Relaxed point defects in Ti3HBr5 (Cm)

Each is one defect in a periodic cell, named by the atoms that it adds and removes. Nearby atoms may have rearranged, and its site needn't be the most stable one. Unless it was free, the lattice is the bulk crystal's, which may come from another functional.

Ti in place of one H atom (Br30H5Ti19, charge -1), loosely relaxed in r2SCAN+rVV10:
54
Lattice="0 -9.9717 0 -8.6433 -4.9859 -0.0467 3.6491 0 -13.367" pbc="T T T"
Ti -3.011 -11.509 -13.401
Ti -0.326 -9.963 -13.38
Ti -3.017 -8.408 -13.399
Ti -0.135 -6.523 -13.369
Ti -3.168 -4.975 -13.369
Ti 2.572 -4.967 -13.367
Ti 2.745 -8.415 -13.305
H -2.127 -9.958 -12.398
H 0.759 -4.962 -12.433
Br -5.001 -11.622 -11.656
Br -5.009 -8.294 -11.648
Br 0.743 -8.306 -11.616
Br -2.131 -6.651 -11.624
Br -2.116 -3.307 -11.649
Br 0.76 -1.663 -11.634
Ti -5.035 -5.268 -11.493
Br -3.917 -9.97 -8.546
Br 1.849 -9.969 -8.539
Br -1.036 -4.982 -8.535
Br -3.929 -13.297 -8.396
Br -1.05 -11.627 -8.378
Br -1.047 -8.314 -8.375
Br -3.932 -6.642 -8.405
Br 1.831 -6.642 -8.36
Br 1.833 -3.33 -8.364
Ti -4.839 -11.531 -6.721
Ti -2.121 -9.961 -6.698
Ti -4.839 -8.397 -6.721
Ti 0.925 -8.394 -6.687
Ti -1.953 -6.543 -6.708
Ti -5.004 -4.976 -6.714
Ti 0.756 -4.977 -6.683
Ti -1.956 -3.408 -6.706
Ti 0.924 -1.563 -6.696
H -3.938 -9.963 -5.793
H -6.819 -4.983 -5.821
H -1.06 -4.977 -5.763
Br -6.823 -11.636 -5.002
Br -6.824 -8.304 -5.006
Br -1.063 -8.304 -4.968
Br -3.94 -6.652 -4.992
Br -3.943 -3.319 -4.989
Br -1.058 -1.663 -4.971
Br -5.751 -9.964 -1.869
Br 0.01 -9.977 -1.794
Br -2.871 -4.982 -1.846
Br -5.764 -13.275 -1.713
Br -2.924 -11.616 -1.733
Br -2.882 -8.31 -1.654
Br -5.753 -6.654 -1.686
Br 0.006 -6.649 -1.655
Br 0.025 -3.36 -1.708
Ti -0.952 -1.63 -0.051
Ti -3.788 -3.399 -0.028

Ti in place of one Br atom (Br29H6Ti19, charge +1, atomic moments summing to 1.7 μB), loosely relaxed in r2SCAN+rVV10:
54
Lattice="0 -9.9717 0 -8.6433 -4.9859 -0.0467 3.6491 0 -13.367" pbc="T T T"
Ti -3.075 -11.507 -13.398
Ti -0.373 -9.942 -13.362
Ti -3.065 -8.384 -13.395
Ti 2.698 -8.389 -13.358
Ti -0.187 -6.535 -13.385
Ti -3.242 -4.972 -13.387
Ti 2.525 -4.968 -13.355
Ti -0.192 -3.42 -13.365
Ti 2.706 -1.543 -13.346
H -5.047 -4.969 -12.455
H -2.177 -9.953 -12.446
H 0.708 -4.972 -12.429
Br -5.054 -11.626 -11.683
Br -5.051 -8.296 -11.676
Br 0.711 -8.29 -11.651
Br -2.168 -6.641 -11.67
Br -2.187 -3.293 -11.648
Br 0.668 -1.663 -11.581
Br -1.012 -4.908 -8.683
Ti -0.53 -2.249 -8.737
Br -3.78 -10.016 -8.605
Br 1.792 -10.021 -8.56
Br -3.886 -13.283 -8.432
Br -1.012 -8.335 -8.447
Br -3.897 -6.636 -8.441
Br 1.87 -6.641 -8.432
Br 1.883 -3.317 -8.445
Ti -4.801 -11.517 -6.782
Ti -1.958 -10.073 -6.767
Ti -4.761 -8.418 -6.776
Ti 0.936 -8.384 -6.753
Ti -1.916 -6.518 -6.772
Ti -4.999 -4.971 -6.765
Ti 0.784 -4.972 -6.782
Ti -1.959 -3.321 -6.698
Ti 0.903 -1.546 -6.614
H -3.876 -9.983 -5.89
H -6.796 -4.923 -5.867
H -0.993 -4.933 -5.886
Br -6.818 -11.618 -5.091
Br -6.772 -8.336 -5.062
Br -3.899 -6.644 -5.06
Br -1.042 -8.307 -5.049
Br -3.974 -3.312 -5.018
Br -1.043 -1.677 -4.902
Br -5.799 -9.959 -1.851
Br -0.04 -9.96 -1.81
Br -2.917 -4.972 -1.831
Br -5.81 -13.285 -1.679
Br -2.924 -8.306 -1.675
Br -5.808 -6.632 -1.699
Br -0.05 -6.634 -1.665
Br -0.046 -3.315 -1.654
Br -2.93 -11.62 -1.631

Ti in place of one Br atom (Br29H6Ti19, charge -1), loosely relaxed in r2SCAN+rVV10:
54
Lattice="0 -9.9717 0 -8.6433 -4.9859 -0.0467 3.6491 0 -13.367" pbc="T T T"
Ti -0.333 -9.946 -13.386
Ti 2.552 -4.964 -13.37
Ti 2.713 -1.544 -13.367
H -2.146 -9.949 -12.466
H -5.023 -4.964 -12.493
H 0.731 -4.959 -12.455
Br -5.029 -11.625 -11.701
Br -5.032 -8.292 -11.69
Br 0.731 -8.288 -11.667
Br -2.147 -6.639 -11.683
Br -2.158 -3.291 -11.669
Br 0.698 -1.655 -11.627
Br -1.023 -4.908 -8.663
Br -3.805 -10.015 -8.613
Br 1.785 -10.014 -8.557
Ti -0.686 -2.211 -8.562
Br 1.803 -3.294 -8.45
Br -3.861 -13.282 -8.412
Br -1.024 -8.352 -8.447
Br -3.923 -6.637 -8.437
Br 1.86 -6.637 -8.441
Ti -4.811 -11.515 -6.772
Ti -1.986 -10.073 -6.757
Ti -4.807 -8.418 -6.785
Ti -1.937 -6.53 -6.761
Ti 0.769 -4.975 -6.766
Ti 0.93 -8.371 -6.747
Ti -5.028 -4.96 -6.747
Ti -1.942 -3.405 -6.631
Ti 0.887 -1.569 -6.626
H -3.93 -9.975 -5.865
H -6.822 -4.893 -5.857
H -0.991 -5.021 -5.819
Br -6.828 -11.618 -5.071
Br -6.791 -8.349 -5.039
Br -1.045 -8.308 -5.023
Br -3.925 -6.657 -5.048
Br -4.008 -3.303 -4.975
Br -1.053 -1.684 -4.873
Br -5.774 -9.953 -1.865
Br -0.016 -9.956 -1.823
Br -2.894 -4.968 -1.847
Br -5.79 -13.283 -1.705
Br -2.907 -11.615 -1.676
Br -2.901 -8.299 -1.698
Br -5.785 -6.629 -1.716
Br -0.025 -6.629 -1.684
Br -0.023 -3.31 -1.673
Ti -6.696 -11.509 -0.048
Ti -6.696 -8.381 -0.043
Ti -0.935 -8.384 -0.009
Ti -3.814 -6.531 -0.032
Ti -6.86 -4.969 -0.037
Ti -3.822 -3.401 -0.024

H in place of one Ti atom (Br30H7Ti17, charge +1), loosely relaxed in r2SCAN+rVV10:
54
Lattice="0 -9.9717 0 -8.6433 -4.9859 -0.0467 3.6491 0 -13.367" pbc="T T T"
Ti -3.009 -8.369 -13.384
Ti -3.359 -4.853 -13.357
Ti 2.584 -4.922 -13.367
H 1.723 -3.314 -13.266
Ti 2.603 -1.658 -13.348
H -2.117 -9.988 -12.512
H -5.138 -4.958 -12.528
H 0.993 -5.43 -12.434
Br -5.076 -11.581 -11.711
Br 0.745 -8.28 -11.661
Br -2.073 -6.544 -11.724
Br -2.252 -3.268 -11.691
Br -4.922 -8.262 -11.628
Br 0.688 -1.562 -11.61
Br -3.938 -9.97 -8.533
Br 1.825 -9.966 -8.495
Br -1.062 -4.975 -8.52
Br -3.954 -13.295 -8.365
Br -1.071 -11.629 -8.357
Br -1.066 -8.31 -8.359
Br -3.948 -6.64 -8.376
Br 1.809 -6.642 -8.343
Br 1.813 -3.322 -8.344
Ti -4.861 -11.524 -6.712
Ti -2.144 -9.962 -6.69
Ti -4.856 -8.397 -6.715
Ti 0.906 -8.401 -6.676
Ti -1.978 -6.538 -6.701
Ti -5.027 -4.977 -6.703
Ti 0.733 -4.975 -6.679
Ti -1.981 -3.414 -6.694
Ti 0.901 -1.555 -6.683
H -3.96 -9.963 -5.795
H -6.845 -4.982 -5.809
H -1.078 -4.981 -5.779
Br -6.846 -11.631 -5.004
Br -6.842 -8.305 -5.006
Br -1.084 -8.303 -4.972
Br -3.961 -6.65 -4.986
Br -3.97 -3.319 -4.985
Br -1.086 -1.663 -4.97
Br -5.767 -9.964 -1.804
Br -0.094 -10 -1.777
Br -2.91 -4.956 -1.776
Br -5.87 -13.278 -1.654
Br -2.961 -11.61 -1.682
Br -2.911 -8.306 -1.741
Br -0.067 -6.598 -1.702
Br 0.039 -3.296 -1.69
Br -5.783 -6.573 -1.638
Ti -6.808 -11.556 -0.053
Ti -3.688 -6.599 -0.065
Ti -3.881 -9.944 -0.022
Ti -0.983 -8.348 -0.033

H in place of one Ti atom (Br30H7Ti17, charge -1), loosely relaxed in r2SCAN+rVV10:
54
Lattice="0 -9.9717 0 -8.6433 -4.9859 -0.0467 3.6491 0 -13.367" pbc="T T T"
Ti -0.306 -9.947 -13.381
Ti -3.006 -8.373 -13.4
Ti -3.359 -4.872 -13.355
Ti 2.591 -1.667 -13.352
H 1.738 -3.378 -13.265
H -2.147 -9.934 -12.508
H -5.139 -5.001 -12.514
H 0.998 -5.466 -12.427
Br -5.039 -11.624 -11.712
Br -2.064 -6.572 -11.718
Br -2.215 -3.301 -11.675
Br -4.922 -8.294 -11.625
Br 0.764 -8.33 -11.64
Br 0.692 -1.615 -11.585
Br -3.949 -9.942 -8.53
Br 1.812 -9.938 -8.495
Br -1.069 -4.947 -8.517
Br -3.963 -13.266 -8.369
Br -1.082 -11.599 -8.36
Br -1.076 -8.282 -8.366
Br -3.959 -6.609 -8.381
Br 1.801 -6.611 -8.343
Br 1.802 -3.293 -8.345
Ti -4.87 -11.5 -6.707
Ti -2.152 -9.932 -6.689
Ti -4.868 -8.364 -6.712
Ti 0.896 -8.368 -6.676
Ti -1.986 -6.514 -6.701
Ti -5.038 -4.945 -6.702
Ti 0.725 -4.944 -6.671
Ti -1.99 -3.38 -6.692
Ti 0.888 -1.528 -6.681
H -3.971 -9.93 -5.785
H -6.854 -4.949 -5.795
H -1.09 -4.95 -5.767
Br -6.854 -11.605 -4.994
Br -6.854 -8.271 -4.995
Br -1.092 -8.275 -4.968
Br -3.972 -6.622 -4.986
Br -3.978 -3.291 -4.975
Br -1.095 -1.634 -4.964
Br -5.77 -9.954 -1.842
Br -0.079 -10.032 -1.8
Br -2.896 -8.364 -1.772
Br -2.873 -5.027 -1.829
Br -2.971 -11.652 -1.686
Br -0.021 -6.64 -1.705
Br 0.032 -3.322 -1.695
Br -5.823 -13.307 -1.637
Br -5.775 -6.586 -1.645
Ti -3.67 -6.666 -0.074
Ti -6.728 -11.528 -0.041
Ti -0.974 -8.383 -0.045
Ti -1.063 -4.981 -0.013

Br in place of one Ti atom (Br31H6Ti17, charge +1, atomic moments summing to 1.7 μB), relaxed in r2SCAN+rVV10:
54
Lattice="0 -9.9717 0 -8.6433 -4.9859 -0.0467 3.6491 0 -13.367" pbc="T T T"
H 1.611 -6.629 -13.369
H -2.177 -9.898 -12.563
H 2.921 -9.882 -12.405
Br -5.044 -8.195 -11.767
Br -2.264 -6.623 -11.774
Br -5.005 -11.638 -11.707
Br 0.62 -4.884 -11.677
Br -2.235 -3.167 -11.712
Br 0.647 -1.533 -11.672
Br 0.583 -8.334 -11.624
Br -3.96 -9.971 -8.561
Br 1.806 -9.972 -8.532
Br -1.097 -4.986 -8.53
Br -3.968 -13.309 -8.403
Br -1.097 -11.631 -8.376
Br -1.089 -8.323 -8.381
Br -3.979 -6.648 -8.403
Br 1.782 -6.649 -8.374
Br 1.794 -3.334 -8.374
Ti -4.883 -11.545 -6.723
Ti -2.167 -9.958 -6.704
Ti -4.872 -8.393 -6.727
Ti 0.89 -8.399 -6.696
Ti -2.013 -6.561 -6.7
Ti -5.041 -4.975 -6.728
Ti 0.717 -4.977 -6.696
Ti -2.002 -3.406 -6.705
Ti 0.881 -1.564 -6.689
H -3.986 -9.971 -5.823
H -6.858 -4.981 -5.844
H -1.102 -4.985 -5.803
Br -6.875 -11.641 -5.008
Br -6.871 -8.317 -5.008
Br -1.099 -8.322 -4.967
Br -3.999 -6.649 -4.985
Br -3.99 -3.335 -4.981
Br -1.109 -1.664 -4.966
Br -5.839 -9.925 -1.947
Br -2.986 -8.288 -1.86
Br -2.964 -11.561 -1.801
Br -5.838 -6.601 -1.753
Br -5.852 -13.242 -1.697
Br -0.027 -9.904 -1.701
Br -0.036 -6.612 -1.73
Br -2.997 -4.885 -1.744
Br -0.081 -3.252 -1.691
Ti -6.685 -11.458 -0.081
Ti -4.018 -9.904 -0.114
Ti -6.685 -8.354 -0.107
Ti -1.17 -8.358 -0.052
Ti -3.939 -6.679 -0.052
Ti -1.061 -4.97 -0.01
Ti -3.959 -3.156 -0.037
Ti -1.118 -1.459 -0.05

Br in place of one Ti atom (Br31H6Ti17, charge -1, atomic moments summing to 3.3 μB), loosely relaxed in r2SCAN+rVV10:
54
Lattice="0 -9.9717 0 -8.6433 -4.9859 -0.0467 3.6491 0 -13.367" pbc="T T T"
H -5.061 -14.813 -12.528
H -2.114 -9.928 -12.54
Br -4.989 -8.224 -11.726
Br -2.179 -6.595 -11.711
Br 0.7 -4.84 -11.725
Br -2.212 -3.242 -11.72
Br 0.79 -1.517 -11.665
Br -4.961 -11.597 -11.63
Br 0.705 -8.305 -11.599
Br -3.98 -9.916 -8.557
Br 1.786 -9.917 -8.514
Br -1.105 -4.926 -8.536
Br -3.988 -13.246 -8.394
Br -1.108 -11.578 -8.391
Br -1.108 -8.257 -8.389
Br -3.991 -6.589 -8.4
Br 1.773 -6.59 -8.367
Br 1.775 -3.271 -8.368
Ti -4.895 -11.481 -6.734
Ti -2.182 -9.913 -6.718
Ti -4.896 -8.344 -6.731
Ti 0.865 -8.345 -6.704
Ti -2.018 -6.488 -6.723
Ti -5.063 -4.921 -6.722
Ti 0.695 -4.923 -6.7
Ti -2.018 -3.355 -6.715
Ti 0.858 -1.508 -6.705
H -4 -9.914 -5.81
H -6.885 -4.929 -5.821
H -1.119 -4.926 -5.792
Br -6.879 -11.584 -5.03
Br -6.887 -8.251 -5.019
Br -1.123 -8.252 -5
Br -3.999 -6.596 -5.005
Br -4.001 -3.266 -4.998
Br -1.123 -1.609 -4.988
Br -5.75 -9.934 -1.925
Br -0.029 -9.903 -1.878
Br -2.915 -8.302 -1.841
Br 0.02 -6.596 -1.831
Br -2.886 -4.928 -1.796
Br -5.767 -13.263 -1.711
Br -5.785 -6.57 -1.715
Br -0.022 -3.255 -1.68
Br -2.899 -11.632 -1.638
Ti -6.776 -11.499 -0.103
Ti -3.899 -9.859 -0.066
Ti -6.663 -8.373 -0.066
Ti -0.968 -8.281 -0.058
Ti -6.92 -4.866 -0.061
Ti -3.78 -6.637 -0.039
H -1.901 -6.648 -0.046
Ti -0.969 -5.022 -0.019
Ti -0.937 -1.426 -0.016

One H vacancy (Br60H11Ti36, charge -1), loosely relaxed in r2SCAN+rVV10:
107
Lattice="-2.1131 0 -13.3982 -7.5868 -9.9717 6.6524 -7.5868 9.9717 6.6524" pbc="T T T"
Br -6.804 -4.99 -8.558
Br -6.804 4.989 -8.559
Br -3.921 0 -8.541
Br -6.811 -1.659 -8.4
Br -6.812 1.66 -8.401
Ti -7.726 -6.558 -6.731
Ti -7.721 -3.42 -6.731
Ti -4.842 -1.566 -6.717
Ti -7.891 0.001 -6.728
Ti -2.129 0.001 -6.696
Ti -4.84 1.567 -6.718
Ti -7.723 3.421 -6.732
Ti -7.725 6.559 -6.735
H -6.819 -4.973 -5.806
H -9.705 0.001 -5.827
H -3.943 0.002 -5.796
H -6.821 4.976 -5.808
Br -9.713 -6.662 -5.015
Br -9.704 -3.324 -5.015
Br -3.944 -3.32 -4.986
Br -6.826 -1.664 -5.002
Br -6.825 1.666 -5.003
Br -9.707 3.325 -5.017
Br -3.947 3.321 -4.985
Br -9.71 6.661 -5.015
Br -8.629 -4.987 -1.873
Br -11.504 0 -1.891
Br -5.743 -0.001 -1.858
Br -8.627 4.986 -1.872
Br -14.4 -1.652 -1.752
Br -8.636 -8.313 -1.715
Br -11.517 -6.644 -1.732
Br -11.519 -3.327 -1.735
Br -5.756 -3.326 -1.704
Br -8.635 -1.658 -1.716
Br -2.868 -1.66 -1.69
Br -14.401 1.653 -1.749
Br -8.634 1.66 -1.715
Br -2.87 1.66 -1.688
Br -11.517 3.328 -1.735
Br -5.755 3.328 -1.703
Br -11.517 6.645 -1.731
Br -8.636 8.314 -1.716
Ti -12.599 -4.984 -0.06
Ti -12.428 -1.567 -0.065
Ti -15.487 0 -0.058
Ti -12.425 1.567 -0.066
Ti -12.598 4.987 -0.059
Ti -9.548 -6.554 -0.046
Ti -6.835 -4.984 -0.029
Ti -9.549 -3.417 -0.049
Ti -3.786 -3.42 -0.02
Ti -6.665 -1.566 -0.031
Ti -9.714 0.001 -0.043
Ti -3.947 -0.001 -0.014
Ti -6.662 1.566 -0.031
Ti -9.55 3.419 -0.047
Ti -3.787 3.42 -0.017
Ti -6.833 4.986 -0.027
Ti -9.546 6.555 -0.047
H -8.653 -4.989 0.872
H -11.519 0.001 0.856
H -5.779 0 0.892
H -8.651 4.991 0.872
Br -8.648 -8.309 1.686
Br -5.771 -6.65 1.698
Br -11.535 -3.32 1.668
Br -5.767 -3.32 1.699
Br -14.422 -1.656 1.655
Br -8.652 -1.665 1.684
Br -2.88 -1.665 1.717
Br -14.418 1.656 1.654
Br -8.649 1.666 1.684
Br -2.878 1.662 1.716
Br -11.536 3.321 1.668
Br -5.768 3.319 1.7
Br -5.769 6.651 1.699
Br -8.65 8.31 1.687
Br -10.454 -4.983 4.81
Br -13.334 -0.001 4.796
Br -7.572 -0.001 4.826
Br -10.454 4.982 4.807
Br -7.584 -6.649 4.981
Br -13.343 -3.326 4.953
Br -7.579 -3.327 4.981
Br -10.461 -1.658 4.968
Br -10.462 1.658 4.967
Br -13.343 3.327 4.951
Br -7.579 3.328 4.979
Br -7.584 6.651 4.978
Ti -11.371 -3.418 6.638
Ti -14.254 -1.567 6.622
Ti -11.54 0.001 6.641
Ti -14.253 1.568 6.62
Ti -11.374 3.418 6.636
Ti -8.488 -8.413 6.665
Ti -8.66 -4.983 6.654
Ti -8.491 -1.569 6.652
Ti -8.49 1.57 6.65
Ti -8.661 4.987 6.652
Ti -8.49 8.41 6.668
H -13.358 0.001 7.537
H -10.481 -4.973 7.554
H -10.483 4.973 7.551
Br -10.476 -1.664 8.368
Br -10.474 1.666 8.366
Br -15.16 -0.001 11.537
